Relaxed structures: Pm-3m YMg(110) on P63/mmc Ti(10-11)

4 cells of YMg(110) on 5 of Ti(10-11), with [1-1-2] along [4-51-3]; the film is strained by −1.7% and −3.7% in the plane and +1.5% along its normal. The learned potential PET-MAD placed the film on the substrate, for up to three pairs of terminations. DFT then relaxed up to 6 Å on each side of the interface, with the rest of the substrate held and the rest of the film rigid, and the same atoms of each slab alone.

The interface (20 Mg, 60 Ti and 20 Y atoms), relaxed in r2SCAN+rVV10:
100
Lattice="-7.325 -5.2863 0 7.325 -5.2863 0 0 0 38.4" pbc="T T F"
Ti -5.869 -5.401 6.854
Ti -2.938 -5.401 6.854
Ti -0.009 -5.4 6.854
Ti 2.922 -5.401 6.854
Ti 5.852 -5.401 6.854
Ti -1.476 -7.837 7.239
Ti 1.454 -7.837 7.239
Ti -2.941 -2.551 7.239
Ti -0.011 -2.551 7.239
Ti 2.919 -2.551 7.239
Ti 0.001 -9.565 8.881
Ti -4.394 -4.278 8.881
Ti -1.464 -4.278 8.881
Ti 1.466 -4.278 8.881
Ti 4.396 -4.278 8.881
Ti -2.934 -6.689 9.312
Ti -0.004 -6.689 9.312
Ti 2.926 -6.689 9.312
Ti -1.469 -1.403 9.312
Ti 1.461 -1.403 9.312
Ti -1.466 -8.329 11.146
Ti 1.464 -8.329 11.146
Ti -2.931 -3.043 11.146
Ti -0.001 -3.043 11.146
Ti 2.929 -3.043 11.146
Ti -4.395 -5.483 11.515
Ti -1.465 -5.483 11.515
Ti 1.465 -5.483 11.515
Ti 4.395 -5.483 11.515
Ti 0 -0.197 11.515
Ti -2.93 -7.111 13.37
Ti 0 -7.111 13.37
Ti 2.93 -7.111 13.37
Ti -1.465 -1.825 13.37
Ti 1.465 -1.825 13.37
Ti -5.863 -4.266 13.73
Ti -2.93 -4.261 13.732
Ti 0.003 -4.266 13.73
Ti 2.931 -4.277 13.731
Ti 5.859 -4.277 13.731
Ti -4.39 -5.872 15.597
Ti -1.471 -5.872 15.597
Ti 1.454 -5.877 15.612
Ti 4.395 -5.879 15.616
Ti 0.01 -0.591 15.613
Ti -2.93 -8.338 15.958
Ti -0.018 -8.325 15.959
Ti 2.916 -8.312 15.957
Ti -1.452 -3.026 15.957
Ti 1.483 -3.038 15.959
Ti -5.83 -4.711 17.829
Ti -2.93 -4.69 17.807
Ti -0.031 -4.71 17.828
Ti 2.913 -4.73 17.861
Ti 5.876 -4.731 17.863
Ti 1.411 -7.162 18.105
Ti 4.394 -7.175 18.141
Ti -4.359 -7.102 18.063
Ti -1.5 -7.101 18.064
Ti 0.052 -1.877 18.107
Mg 2.694 -8.388 20.53
Mg -1.244 -3.102 20.53
Mg -0.89 -8.391 20.589
Mg 2.325 -3.104 20.582
Y -2.942 -5.812 20.696
Y -6.604 -5.708 20.727
Y 0.721 -5.713 20.727
Y 4.383 -5.594 20.707
Y -2.943 -8.359 23.361
Y 0.759 -8.352 23.392
Mg -4.765 -5.715 23.421
Mg -1.118 -5.716 23.421
Mg 2.549 -5.694 23.426
Mg 6.218 -5.694 23.426
Y -2.941 -3.059 23.375
Y 0.684 -3.066 23.391
Mg -1.11 -8.366 26.099
Mg 2.553 -8.366 26.099
Y -6.604 -5.722 26.099
Y -2.941 -5.723 26.099
Y 0.721 -5.723 26.099
Y 4.384 -5.723 26.099
Mg -1.11 -3.079 26.099
Mg 2.553 -3.079 26.099
Mg -4.773 -5.721 28.756
Mg -1.111 -5.721 28.756
Mg 2.552 -5.721 28.756
Mg 6.214 -5.721 28.756
Y -2.947 -8.366 28.863
Y 0.716 -8.366 28.863
Y -2.947 -3.079 28.863
Y 0.716 -3.079 28.863
Y -6.603 -5.732 31.407
Y -2.94 -5.732 31.407
Y 0.722 -5.732 31.407
Y 4.385 -5.732 31.407
Mg -1.111 -8.375 31.587
Mg 2.552 -8.375 31.587
Mg -1.111 -3.089 31.587
Mg 2.552 -3.089 31.587

The strained slab of Pm-3m YMg(110) alone (20 Mg and 20 Y atoms), relaxed in r2SCAN+rVV10:
40
Lattice="-7.325 -5.2863 0 7.325 -5.2863 0 0 0 24" pbc="T T F"
Mg -1.112 -8.355 6.509
Mg 2.551 -8.355 6.509
Mg -1.112 -3.069 6.509
Mg 2.551 -3.069 6.509
Y -6.605 -5.713 6.696
Y -2.942 -5.713 6.696
Y 0.72 -5.713 6.696
Y 4.383 -5.713 6.696
Y -2.945 -8.345 9.234
Y 0.718 -8.345 9.234
Y -2.945 -3.059 9.234
Y 0.718 -3.059 9.234
Mg -4.773 -5.701 9.348
Mg -1.11 -5.701 9.348
Mg 2.552 -5.701 9.348
Mg 6.215 -5.701 9.348
Mg -1.11 -8.346 12.003
Mg 2.552 -8.346 12.003
Y -6.604 -5.703 12.003
Y -2.941 -5.703 12.003
Y 0.721 -5.703 12.003
Y 4.384 -5.703 12.003
Mg -1.11 -3.06 12.003
Mg 2.552 -3.06 12.003
Mg -4.774 -5.702 14.66
Mg -1.111 -5.702 14.66
Mg 2.551 -5.702 14.66
Mg 6.214 -5.702 14.66
Y -2.947 -8.346 14.767
Y 0.716 -8.346 14.767
Y -2.947 -3.06 14.767
Y 0.716 -3.06 14.767
Y -6.603 -5.713 17.311
Y -2.941 -5.713 17.311
Y 0.722 -5.713 17.311
Y 4.385 -5.713 17.311
Mg -1.111 -8.356 17.491
Mg 2.552 -8.356 17.491
Mg -1.111 -3.069 17.491
Mg 2.551 -3.069 17.491
